Relaxed structures from a DFT study of gaseous AsH(tBu); name: (tert-butyl)hydridoarsenic

They can include metastable forms and fragments. An ion may have rearranged or come apart. Learned potentials proposed many of the starting structures.

The neutral form of AsH(tBu) (1 As, 4 C and 10 H atoms, doublet), relaxed in ωB97X-D3(BJ):
15
pbc="F F F"
As -1.357 0.288 1.69
H -0.459 1.362 2.3
C -0.038 1.268 -0.677
C -0.176 -0.03 0.128
C 1.198 -0.502 0.617
C -0.837 -1.117 -0.729
H 0.439 2.062 -0.081
H -1.017 1.64 -1.019
H 0.587 1.095 -1.572
H 1.692 0.267 1.232
H 1.854 -0.719 -0.245
H 1.121 -1.421 1.219
H -0.958 -2.056 -0.165
H -1.833 -0.803 -1.081
H -0.218 -1.334 -1.616

The cation of AsH(tBu) (1 As, 4 C and 10 H atoms, charge +1, singlet), relaxed in ωB97X-D3(BJ):
15
pbc="F F F"
As -0.804 0.443 1.76
H -2.206 0.099 1.281
C -0.023 -1.257 0.548
C 0.042 0.188 0.031
C -0.782 0.452 -1.221
C 1.455 0.763 -0.014
H -0.428 -1.37 1.666
H 0.963 -1.712 0.716
H -0.731 -1.896 0.005
H -0.272 0.01 -2.092
H -0.874 1.533 -1.403
H -1.792 0.021 -1.156
H 2.018 0.286 -0.832
H 2.009 0.597 0.923
H 1.425 1.844 -0.211

The anion of AsH(tBu) (1 As, 4 C and 10 H atoms, charge -1, singlet), relaxed in ωB97X-D3(BJ):
15
pbc="F F F"
As -0.906 1.196 1.666
H 0.162 0.708 2.662
C -0.158 -1.365 0.406
C -0.138 0.141 0.123
C -1.024 0.433 -1.094
C 1.3 0.57 -0.192
H -1.184 -1.707 0.619
H 0.456 -1.604 1.291
H 0.238 -1.947 -0.455
H -0.668 -0.113 -1.992
H -1.027 1.512 -1.326
H -2.067 0.13 -0.9
H 1.712 0.008 -1.06
H 1.959 0.391 0.674
H 1.345 1.647 -0.419
